Relaxed structures from a DFT study of these cases:
- an O vacancy with added 2 F near the interface of amorphous Al2O3 on amorphous InGaZnO4
- an O vacancy near the interface of amorphous Al2O3 on amorphous InGaZnO4

They can include metastable forms and reference structures, such as a clean host or a free molecule. Learned potentials proposed many of the starting structures, and made any amorphous part.

A periodic cell (Al52F2Ga20In20O157Zn20), relaxed in r2SCAN:
271
Lattice="11 0 0 0 11 0 0 0 25.6374" pbc="T T T"
O 7.578 9.445 0.299
O 0.273 9.881 0.262
Ga 8.225 3.691 0.417
In 2.539 3.899 0.482
O 5.62 7.119 0.526
Zn 6.897 0.224 0.666
Zn 3.558 0.507 0.681
Ga 5.666 5.259 1.092
O 8.891 5.297 1.145
In 3.53 7.463 1.125
O 1.363 7.672 1.113
In 9.429 9.069 1.125
O 5.971 3.216 1.2
In 10.897 6.09 1.154
O 3.811 5.34 1.323
O 3.115 2.168 1.647
O 3.352 9.749 1.575
O 9.075 2.602 1.672
Zn 10.976 2.84 1.693
O 0.418 0.917 1.786
Zn 1.478 9.609 1.848
O 0.905 4.443 2.187
O 5.771 0.267 2.299
Ga 5.827 2.075 2.588
O 9.685 7.486 2.558
O 8.846 10.522 2.59
O 6.381 5.562 2.869
Zn 8.444 5.77 3.012
O 4.351 7.678 3.091
Ga 10.421 0.259 3.178
Ga 2.881 1.987 3.442
O 0.456 9.673 3.524
In 4.334 9.861 3.457
Zn 8.87 2.8 3.581
O 1.143 6.691 3.708
O 7.17 1.997 3.86
O 4.629 2.652 3.901
Zn 5.029 4.662 4.009
Ga 1.37 4.841 3.966
Ga 10.8 7.917 3.983
O 2.948 0.315 4.142
O 9.348 4.498 4.285
Zn 2.952 7.085 4.327
In 6.08 7.314 4.327
In 7.483 10.887 4.273
O 1.656 2.966 4.351
O 6.091 9.381 4.44
O 10.118 1.41 4.575
O 3.237 5.145 4.572
O 7.968 6.871 5.038
Zn 1.666 10.137 5.047
O 3.044 8.808 5.152
Ga 5.745 2.371 5.529
O 6.21 4.18 5.548
Zn 0.129 2.881 5.658
O 8.828 10.066 5.673
O 10.707 8.059 5.775
O 0.854 4.853 5.88
O 6.659 0.884 6.042
In 8.303 4.957 6
O 5.081 6.782 6.128
In 2.797 3.997 6.367
O 4.146 2.284 6.576
Zn 0.331 6.478 6.75
In 8.747 8.201 6.689
O 0.911 10.698 6.75
In 9.844 0.494 6.75
In 3.947 8.27 6.972
Zn 2.761 0.874 7.098
O 9.725 2.609 7.083
O 1.5 2.487 7.177
Zn 5.658 5.354 7.385
O 9.446 6.228 7.405
O 4.202 10.363 7.354
O 1.815 7.608 7.608
O 7.43 4.42 7.829
O 7.03 8.766 7.813
In 6.416 10.8 7.768
Ga 0.859 9.208 7.878
O 3.992 4.478 8.02
O 8.454 0.389 8.385
Ga 4.385 2.69 8.543
O 10.152 8.895 8.502
In 8.069 2.549 8.554
O 6.051 1.878 8.658
In 0.248 3.061 8.784
Zn 8.535 5.524 9.048
O 3.325 1.145 9.102
O 4.22 8.289 9.09
O 5.936 6.083 9.278
O 1.962 9.721 9.346
Ga 3.883 10.18 9.255
O 10.934 1.072 9.403
Zn 2.258 7.554 9.585
O 9.46 3.838 9.665
In 6.327 8.123 9.677
O 5.684 10.391 9.891
Zn 1.634 0.514 10.024
O 1.662 3.934 10.013
Ga 9.988 7.938 10.108
O 8.321 7.081 10.236
Ga 4.696 5.265 10.336
In 9.372 0.175 10.405
O 4.508 3.401 10.391
O 0.48 6.941 10.404
Zn 6.014 1.345 10.569
O 7.946 1.704 10.663
O 3.197 6.367 10.774
Ga 2.84 3.031 11.189
O 9.745 9.362 11.314
O 2.142 1.406 11.621
In 1.177 5.346 11.626
In 9.169 3.016 11.712
O 3.418 9.331 11.785
O 5.426 5.901 12.021
Zn 7.514 6.357 11.99
Ga 4.235 7.485 11.965
O 5.929 8.44 11.981
O 5.167 1.214 12.26
O 0.003 3.617 12.296
Zn 5.044 10.304 12.331
O 8.134 4.636 12.447
O 10.071 0.993 12.487
O 2.783 4.211 12.583
Ga 0.876 1.263 12.92
Ga 9.808 8.965 13.139
O 8.323 7.78 13.263
Ga 2.294 9.1 13.265
Zn 4.333 4.878 13.427
O 0.544 8.286 13.417
O 3.244 7.344 13.484
O 0.455 5.639 13.628
Ga 5.936 2.023 13.674
O 7.797 2.188 13.727
Ga 6.703 8.455 13.798
O 1.538 10.761 13.789
O 5.873 3.832 14.002
Al 0.059 3.985 14.094
Al 7.735 4.076 14.068
O 6.272 10.212 14.053
O 0.797 2.36 14.356
O 9.536 10.001 14.631
Al 0.606 7.001 14.655
In 9.323 1.115 14.769
O 9.41 3.754 14.848
O 7.467 5.599 15.036
O 3.116 9.252 15.06
O 5.711 7.612 15.211
O 4.112 5.701 15.334
Al 3.617 7.516 15.308
O 5.323 1.461 15.365
Al 1.949 10.489 15.52
O 1.959 6.77 15.708
O 10.214 7.298 15.685
Al 6.19 10.944 15.664
O 3.055 3.401 15.788
Al 5.815 5.714 15.802
O 0.666 4.255 15.967
Al 8.632 6.543 16.042
Al 1.396 2.508 16.073
Al 2.434 5.053 16.075
O 7.829 0.348 16.211
Al 9.838 9.051 16.175
O 2.268 1.001 16.281
O 8.148 8.296 16.301
O 0.539 9.707 16.304
Al 4.595 2.781 16.379
O 10.532 1.877 16.54
Al 9.814 3.578 16.664
O 5.743 4.121 16.741
O 5.514 9.758 16.768
Al 6.494 8.234 16.905
O 8.076 2.837 17.245
O 8.953 5.165 17.159
O 6.652 6.403 17.336
O 3.925 7.664 17.299
Al 7.273 4.355 17.588
O 2.781 10.217 17.741
Al 7.887 1.176 17.772
O 2.463 5.214 17.849
Al 4.199 9.306 17.85
O 4.322 1.98 17.911
O 1.559 2.598 18.046
Al 1.058 9.642 18
Al 2.675 1.089 18.127
O 10.124 9.165 18.328
Al 2.724 6.862 18.386
O 10.362 3.572 18.48
O 1.365 7.995 18.521
O 6.473 0.524 18.622
Al 10.885 1.805 18.606
O 6.698 8.507 18.685
O 0.844 0.203 18.816
O 9.3 0.854 18.765
Al 1.193 4.298 18.767
O 0.168 5.802 19.035
Al 9.457 5.088 19.13
Al 7.194 6.802 19.112
Al 10.661 7.529 19.121
O 8.944 6.882 19.157
O 7.479 4.788 19.286
Al 5.15 1.551 19.458
O 4.537 9.341 19.645
Al 9.479 10.312 19.602
Al 6.363 9.977 19.769
O 3.357 0.94 19.863
O 3.473 6.667 19.97
O 0.45 1.935 20.406
O 6.106 2.788 20.414
O 6.018 6.428 20.378
O 1.897 4.202 20.451
O 7.991 10.106 20.457
Al 0.954 0.23 20.7
Al 4.824 7.74 20.715
Al 6.211 4.624 20.779
O 2.09 9.799 20.847
O 5.562 0.368 20.867
O 9.732 4.806 20.865
O 10.863 7.817 20.858
Al 3.778 10.543 20.907
O 10.409 10.434 21.058
Al 2.923 5.458 21.254
Al 10.817 6.121 21.512
O 6.152 8.795 21.492
Al 1.229 2.97 21.551
O 4.54 4.579 21.561
Al 1.549 8.26 21.693
Al 6.603 1.707 21.841
O 1.541 6.45 21.849
O 3.585 8.086 22.024
Al 7.574 9.628 22.105
O 8.308 2.327 22.297
O 7.311 4.828 22.283
Al 9.079 4.112 22.371
O 0.98 0.458 22.527
O 2.67 2.382 22.501
O 0.033 3.613 22.664
O 3.852 10.848 22.752
Al 10.574 10.281 22.861
O 6.972 0.107 22.98
Al 4.025 3.482 22.951
O 9.801 6.042 22.991
O 9.029 9.12 23.002
O 5.558 2.432 23.111
F 2.788 4.818 23.072
Al 2.462 0.811 23.305
O 0.721 8.868 23.27
F 5.13 6.471 23.54
Al 4.113 8.014 23.644
Al 6.751 5.682 23.692
Al 5.353 10.824 23.704
Al 9.283 7.508 23.755
Al 8.728 1.753 23.931
O 10.006 0.538 24.229
O 7.569 7.169 24.182
O 5.388 9.099 24.246
O 9.249 3.559 24.368
Al 0.052 3.849 24.378
O 4.069 3.389 24.767
O 2.817 7.979 24.763
O 2.145 0.47 24.969
Al 5.698 2.606 24.994
Al 1.014 8.365 25.008
O 6.629 4.603 25.076
O 5.186 0.766 25.202
O 7.476 1.901 25.199
O 0.928 5.107 25.209
O 10.23 7.655 25.245
Al 6.579 8.217 25.239
O 0.615 2.536 25.411
Al 0.453 0.707 25.538

A periodic cell (Al52F2Ga20In20O157Zn20), relaxed in r2SCAN:
271
Lattice="11 0 0 0 11 0 0 0 25.6374" pbc="T T T"
O 7.55 9.449 0.274
O 0.259 9.931 0.313
Ga 8.239 3.715 0.376
In 2.565 3.976 0.505
O 5.629 7.103 0.502
Zn 6.899 0.22 0.695
Zn 3.5 0.517 0.681
Ga 5.665 5.267 1.067
O 8.931 5.312 1.104
In 10.916 6.124 1.121
In 3.543 7.475 1.058
O 1.394 7.667 1.108
In 9.396 9.084 1.108
O 5.906 3.206 1.161
O 3.838 5.326 1.475
O 3.087 2.199 1.644
O 9.057 2.637 1.65
Zn 10.966 2.894 1.697
O 3.316 9.846 1.673
O 0.409 0.977 1.804
Zn 1.464 9.589 1.89
O 0.909 4.496 2.174
O 5.819 0.283 2.368
O 8.791 10.587 2.507
Ga 5.784 2.112 2.581
O 9.645 7.519 2.551
O 6.395 5.57 2.838
Zn 8.438 5.8 2.966
Ga 10.366 0.291 3.132
O 4.314 7.705 3.06
Ga 2.822 2.019 3.439
O 0.389 9.706 3.526
In 4.265 9.891 3.53
Zn 8.841 2.863 3.552
O 1.068 6.728 3.729
O 7.135 2.095 3.846
O 4.579 2.692 3.883
Zn 4.955 4.703 3.924
Ga 1.33 4.883 3.974
Ga 10.725 7.955 3.998
O 2.908 0.386 4.238
In 7.372 10.924 4.165
O 1.594 3.012 4.334
O 9.348 4.548 4.271
Zn 2.898 7.117 4.262
In 6.027 7.319 4.299
O 10.083 1.457 4.525
O 6.024 9.386 4.484
O 3.193 5.186 4.583
O 7.923 6.897 5.006
O 2.962 8.828 5.13
Zn 1.595 10.176 5.058
Ga 5.716 2.444 5.495
O 6.156 4.259 5.507
O 8.755 10.066 5.517
Zn 0.119 2.949 5.669
O 10.636 8.112 5.795
O 0.838 4.907 5.911
O 6.575 0.908 5.962
In 8.264 4.992 5.971
O 5.043 6.829 6.123
In 2.784 4.064 6.4
In 9.767 0.539 6.533
O 4.146 2.356 6.59
In 8.65 8.235 6.613
O 0.813 10.737 6.745
Zn 0.27 6.526 6.761
In 3.865 8.289 6.949
O 9.72 2.631 7.049
Zn 2.755 0.934 7.067
O 1.495 2.521 7.171
O 4.135 10.393 7.313
Zn 5.637 5.389 7.355
O 9.379 6.295 7.403
O 1.728 7.678 7.623
In 6.341 10.824 7.683
O 7.407 4.416 7.791
O 7.017 8.81 7.805
Ga 0.794 9.288 7.916
O 3.989 4.522 8.055
O 8.418 0.41 8.178
In 8.071 2.551 8.527
Ga 4.395 2.713 8.558
O 10.1 9.044 8.646
O 6.058 1.879 8.659
In 0.228 3.055 8.79
Zn 8.498 5.516 9.037
O 3.314 1.168 9.1
O 4.182 8.319 9.054
O 5.933 6.11 9.25
Ga 3.857 10.216 9.225
O 1.94 9.763 9.356
O 10.921 1.119 9.524
Zn 2.239 7.598 9.59
O 9.421 3.818 9.654
In 6.296 8.145 9.662
O 5.676 10.388 9.824
O 1.667 3.915 10.001
In 9.34 10.939 10.043
Zn 1.631 0.538 10.079
O 8.303 7.069 10.241
Ga 9.97 7.907 10.163
Ga 4.679 5.282 10.296
O 4.519 3.416 10.386
O 0.475 6.93 10.395
Zn 6.087 1.272 10.56
O 8.04 1.522 10.599
O 3.195 6.395 10.752
Ga 2.856 3.024 11.185
O 9.736 9.367 11.336
In 1.179 5.33 11.609
O 2.167 1.409 11.67
In 9.188 2.858 11.719
O 3.402 9.337 11.794
O 5.433 5.91 11.991
Zn 7.522 6.279 11.973
Ga 4.232 7.489 11.956
O 5.912 8.464 11.957
O 5.199 1.208 12.237
O 10.968 3.651 12.268
O 8.124 4.538 12.398
Zn 5.015 10.308 12.367
O 2.809 4.235 12.546
O 10.099 1.04 12.73
Ga 0.92 1.27 12.997
Ga 9.8 8.951 13.147
O 8.319 7.738 13.244
Ga 2.296 9.099 13.281
Zn 4.348 4.889 13.405
O 0.551 8.279 13.419
O 3.261 7.339 13.487
O 0.539 5.624 13.644
Ga 5.921 2.029 13.674
O 7.775 2.173 13.75
Ga 6.703 8.43 13.767
O 1.558 10.753 13.838
O 5.867 3.837 14.009
Al 7.75 4.047 14.048
Al 0.07 3.986 14.063
O 6.26 10.183 14.052
O 0.97 2.477 14.335
Al 0.645 6.994 14.658
O 9.506 9.934 14.655
In 9.309 1.063 14.768
O 9.437 3.771 14.835
O 7.48 5.569 15.031
O 3.142 9.239 15.068
O 5.736 7.594 15.208
O 4.128 5.692 15.331
Al 3.654 7.508 15.304
O 5.312 1.44 15.361
Al 1.975 10.462 15.563
O 1.988 6.776 15.736
O 10.234 7.258 15.665
Al 6.184 10.922 15.655
O 3.078 3.399 15.817
Al 5.83 5.677 15.799
O 0.674 4.261 16.049
Al 8.658 6.503 16.024
Al 1.422 2.514 16.07
Al 2.459 5.047 16.075
O 7.818 0.325 16.209
Al 9.85 8.996 16.168
O 2.274 0.992 16.289
O 8.175 8.239 16.342
O 0.539 9.675 16.315
Al 4.604 2.758 16.391
O 10.547 1.863 16.489
Al 9.831 3.568 16.65
O 5.753 4.092 16.753
O 5.539 9.742 16.784
Al 6.507 8.202 16.912
O 8.084 2.818 17.238
O 8.948 5.151 17.176
O 3.967 7.66 17.292
O 6.643 6.369 17.357
Al 7.284 4.337 17.598
O 2.789 10.189 17.723
Al 7.89 1.159 17.761
O 4.316 1.951 17.92
O 2.52 5.199 17.854
Al 4.221 9.297 17.865
O 1.555 2.574 18.043
Al 1.055 9.608 18.008
Al 2.665 1.063 18.126
Al 2.735 6.869 18.326
O 10.149 9.117 18.384
O 10.343 3.526 18.48
O 1.38 7.972 18.513
O 6.484 0.534 18.642
Al 10.888 1.776 18.591
O 9.317 0.811 18.733
Al 1.164 4.288 18.659
O 6.716 8.488 18.697
O 0.873 0.183 18.803
O 0.149 5.772 18.888
Al 9.469 5.072 19.141
Al 7.195 6.782 19.13
Al 10.696 7.477 19.164
O 7.49 4.748 19.311
O 8.948 6.863 19.263
Al 5.138 1.537 19.462
Al 9.477 10.287 19.602
O 4.539 9.333 19.662
Al 6.372 9.95 19.788
O 3.332 0.932 19.884
O 3.437 6.716 19.95
O 0.427 1.885 20.397
O 1.851 4.189 20.377
O 5.962 6.371 20.36
O 6 2.813 20.474
O 7.998 10.146 20.485
Al 0.984 0.179 20.681
Al 6.228 4.616 20.798
Al 4.824 7.729 20.791
O 5.561 0.364 20.865
O 9.797 4.777 20.875
O 0.076 7.629 20.9
O 2.121 9.752 20.875
Al 3.779 10.536 20.924
O 10.455 10.341 21.029
Al 2.904 5.453 21.072
O 6.179 8.787 21.438
Al 1.197 2.958 21.498
O 4.357 4.621 21.725
Al 10.923 5.99 21.653
Al 1.661 8.184 21.77
Al 6.587 1.637 21.854
O 1.67 6.234 22.078
O 3.574 8.03 22.109
Al 7.57 9.615 22.121
O 8.306 2.246 22.267
Al 9.081 4.018 22.332
O 7.356 4.77 22.259
O 0.99 0.462 22.497
O 2.616 2.499 22.554
O 0.055 3.629 22.649
O 3.849 10.929 22.747
Al 10.592 10.26 22.837
O 6.918 0.059 23.008
Al 4.108 3.372 22.956
O 9.042 9.108 22.982
O 5.602 2.421 23.131
O 9.844 6.019 23.055
F 5.505 6.591 23.157
Al 2.441 0.851 23.311
O 0.704 8.835 23.267
Al 6.886 5.683 23.678
Al 9.361 7.523 23.771
Al 4.025 7.757 23.783
Al 5.3 10.705 23.754
Al 8.708 1.707 23.929
O 10.004 0.513 24.205
O 5.373 8.985 24.206
O 9.226 3.534 24.305
O 7.691 7.143 24.265
Al 0.028 3.857 24.372
F 3.602 6.196 24.47
O 4.044 3.403 24.731
O 2.831 8.497 24.857
O 2.105 0.545 24.966
Al 5.687 2.568 25.015
Al 1.045 8.49 25.039
O 6.662 4.608 25.067
O 5.158 0.732 25.217
O 7.466 1.881 25.2
O 0.953 5.098 25.173
Al 6.594 8.189 25.203
O 10.277 7.706 25.269
O 0.532 2.551 25.416
Al 0.425 0.742 25.561

A periodic cell (Al52F2Ga20In20O157Zn20), relaxed in r2SCAN:
271
Lattice="11 0 0 0 11 0 0 0 25.6374" pbc="T T T"
O 0.231 9.877 0.185
Ga 8.342 3.605 0.321
O 5.565 7.146 0.385
In 2.56 3.881 0.503
O 7.544 9.322 0.454
Zn 3.55 0.581 0.64
Zn 6.893 0.108 0.725
Ga 5.669 5.29 1.037
In 3.533 7.484 1.038
O 8.906 5.231 1.076
In 9.439 9.028 1.113
O 5.927 3.209 1.204
In 10.928 6.086 1.188
O 1.363 7.74 1.159
O 3.822 5.338 1.304
O 3.359 9.789 1.516
O 9.143 2.562 1.647
O 0.431 0.869 1.731
O 3.054 2.161 1.696
Zn 0.042 2.806 1.659
Zn 1.471 9.709 1.796
O 0.916 4.42 2.206
O 5.816 0.26 2.395
O 9.659 7.446 2.548
O 8.811 10.546 2.519
Ga 5.841 2.094 2.595
O 6.373 5.597 2.814
Zn 8.418 5.744 2.93
O 4.325 7.683 3.033
Ga 10.38 0.267 3.109
In 4.28 9.853 3.434
Ga 2.869 1.987 3.485
Zn 8.893 2.84 3.532
O 0.415 9.681 3.486
O 1.087 6.678 3.695
O 7.197 2.054 3.843
O 4.622 2.658 3.9
Zn 5.006 4.675 3.946
Ga 1.359 4.842 3.98
Ga 10.769 7.931 3.964
O 2.915 0.307 4.156
Zn 2.91 7.091 4.237
In 7.381 10.887 4.16
O 9.338 4.539 4.256
In 6.031 7.316 4.305
O 1.668 2.982 4.41
O 10.151 1.442 4.505
O 6.007 9.374 4.481
O 3.228 5.164 4.554
O 7.915 6.886 5.029
Zn 1.61 10.137 5.034
O 2.974 8.791 5.11
Ga 5.722 2.413 5.517
O 6.183 4.222 5.508
O 8.769 10.05 5.515
Zn 0.139 2.938 5.687
O 10.657 8.094 5.761
O 0.858 4.897 5.901
O 6.59 0.883 5.958
In 8.277 4.981 5.967
O 5.049 6.812 6.129
In 2.799 4.035 6.382
In 9.781 0.536 6.502
O 4.141 2.316 6.593
In 8.674 8.221 6.606
Zn 0.293 6.521 6.744
O 0.839 10.733 6.723
In 3.873 8.288 6.932
O 9.716 2.624 7.027
Zn 2.726 0.923 7.112
O 1.494 2.52 7.203
O 4.124 10.393 7.313
Zn 5.644 5.393 7.377
O 9.409 6.284 7.401
O 1.74 7.68 7.614
In 6.346 10.805 7.674
O 7.41 4.428 7.792
O 7.033 8.798 7.806
Ga 0.812 9.291 7.902
O 3.997 4.506 8.028
O 8.429 0.408 8.149
In 8.07 2.545 8.499
O 6.065 1.872 8.644
Ga 4.403 2.712 8.556
O 10.108 9.035 8.607
In 0.24 3.047 8.821
Zn 8.516 5.509 9.031
O 4.183 8.322 9.048
O 3.32 1.169 9.139
Ga 3.861 10.219 9.22
O 5.926 6.108 9.276
O 1.941 9.765 9.358
O 10.945 1.104 9.537
O 9.413 3.795 9.635
Zn 2.254 7.605 9.578
In 6.293 8.145 9.662
O 5.685 10.384 9.807
O 1.706 3.9 10.002
In 9.347 10.924 9.992
Zn 1.637 0.513 10.146
Ga 9.983 7.893 10.121
O 8.314 7.065 10.225
O 4.548 3.42 10.379
Ga 4.695 5.286 10.351
O 0.491 6.93 10.38
Zn 6.094 1.258 10.547
O 8.046 1.491 10.588
O 3.201 6.417 10.768
Ga 2.892 3 11.182
O 9.768 9.365 11.289
In 1.25 5.351 11.591
O 2.168 1.413 11.723
In 9.154 2.851 11.704
O 3.376 9.379 11.831
O 5.433 5.941 12.022
Zn 7.515 6.286 11.965
Ga 4.218 7.522 11.982
O 5.889 8.497 11.96
O 5.213 1.229 12.231
O 10.917 3.745 12.171
O 8.107 4.542 12.392
Zn 5 10.335 12.393
O 2.858 4.239 12.515
O 10.128 1.129 12.77
Ga 0.948 1.302 13.082
Ga 9.797 8.921 13.082
O 8.296 7.748 13.199
Ga 2.276 9.145 13.324
Zn 4.35 4.909 13.443
O 0.548 8.27 13.415
O 3.249 7.368 13.511
Ga 5.934 2.047 13.672
O 0.661 5.59 13.687
O 7.79 2.209 13.774
Ga 6.695 8.453 13.765
Al 10.989 4.009 13.922
O 1.5 10.772 13.932
O 5.866 3.846 14.009
Al 7.739 4.087 14.057
O 6.263 10.213 14.056
O 0.984 2.623 14.336
O 9.472 9.937 14.553
Al 0.665 6.987 14.662
In 9.297 1.061 14.778
O 9.453 3.888 14.836
O 7.449 5.611 15.026
O 3.103 9.261 15.091
O 5.731 7.646 15.215
O 4.134 5.726 15.346
Al 3.661 7.546 15.323
O 5.323 1.469 15.358
O 10.202 7.245 15.592
Al 1.942 10.457 15.678
Al 6.189 10.952 15.663
O 3.066 3.426 15.828
Al 5.83 5.735 15.847
O 1.985 6.803 15.778
Al 8.637 6.499 16.045
Al 9.815 8.99 16.02
Al 1.378 2.552 16.098
Al 2.485 5.076 16.102
O 7.833 0.301 16.23
O 2.229 1.036 16.296
O 8.186 8.262 16.343
O 10.504 1.887 16.408
Al 4.6 2.784 16.389
O 0.687 4.282 16.357
O 0.428 9.703 16.381
Al 9.807 3.578 16.671
O 5.743 4.13 16.773
O 5.522 9.792 16.792
Al 6.515 8.266 16.939
O 8.056 2.795 17.238
O 8.892 5.147 17.189
O 3.971 7.72 17.275
O 6.637 6.445 17.37
Al 7.272 4.309 17.635
O 2.705 10.193 17.665
Al 7.915 1.138 17.793
O 4.308 1.94 17.895
O 2.579 5.237 17.874
Al 4.184 9.365 17.857
Al 2.627 1.083 18.142
O 1.514 2.565 18.098
Al 0.939 9.623 18.095
Al 2.72 6.928 18.275
Al 1.076 4.347 18.441
O 10.265 3.497 18.514
O 1.365 7.991 18.54
O 10.175 9.116 18.625
O 6.503 0.54 18.681
Al 10.878 1.802 18.741
O 6.773 8.559 18.708
O 9.324 0.797 18.803
O 0.062 5.786 18.76
O 0.884 0.223 18.881
Al 9.44 5.071 19.207
Al 7.196 6.84 19.155
O 7.458 4.779 19.328
Al 10.697 7.448 19.259
Al 5.133 1.549 19.444
O 8.934 6.862 19.379
O 4.522 9.409 19.636
Al 9.427 10.286 19.747
O 3.354 0.965 19.874
O 3.427 6.782 19.889
Al 6.407 9.974 19.855
O 1.738 4.305 20.294
O 5.915 6.432 20.333
O 5.981 2.865 20.394
O 0.409 1.907 20.516
O 7.979 10.189 20.669
Al 0.976 0.205 20.77
Al 6.139 4.67 20.754
Al 4.784 7.804 20.751
O 5.566 0.428 20.914
O 9.808 4.72 20.918
Al 2.95 5.424 20.876
O 2.15 9.822 20.891
O 0.27 7.39 20.962
Al 3.815 10.605 20.954
O 10.489 10.301 21.113
O 6.139 8.825 21.363
Al 1.278 3.038 21.467
O 4.367 4.613 21.597
Al 1.687 8.277 21.729
Al 6.576 1.802 21.787
Al 0.106 5.735 21.805
O 3.552 8.041 22.08
O 8.276 2.436 22.184
O 7.22 4.899 22.245
O 1.961 6.196 22.227
Al 7.413 9.597 22.345
Al 8.909 4.191 22.369
O 2.668 2.511 22.491
O 1.013 0.451 22.584
O 0.418 3.988 22.655
O 3.901 10.982 22.79
Al 10.574 10.222 22.902
O 7.107 0.373 22.996
O 9.834 5.98 23.041
O 5.595 2.545 23.123
Al 4.045 3.495 23.062
O 9.005 9.075 23.06
Al 2.486 0.907 23.341
F 5.215 6.575 23.345
O 0.735 8.811 23.263
Al 3.33 6.806 23.354
Al 8.524 1.557 23.743
Al 6.693 5.7 23.698
Al 5.43 10.895 23.697
Al 9.306 7.454 23.765
F 3.447 5.113 23.912
O 6.07 9.29 23.871
O 9.934 0.511 24.149
O 9.271 3.602 24.201
O 7.639 7.059 24.244
Al 0.048 3.898 24.35
O 2.707 7.709 24.699
O 3.947 2.996 24.827
O 2.122 0.489 24.979
Al 5.719 2.604 25.046
O 6.479 4.57 25.019
Al 0.997 8.327 25.015
Al 6.601 8.22 25.12
O 7.513 1.97 25.182
O 5.282 0.715 25.263
O 0.54 2.526 25.339
O 0.953 5.093 25.254
O 10.262 7.598 25.256
Al 0.399 0.705 25.464
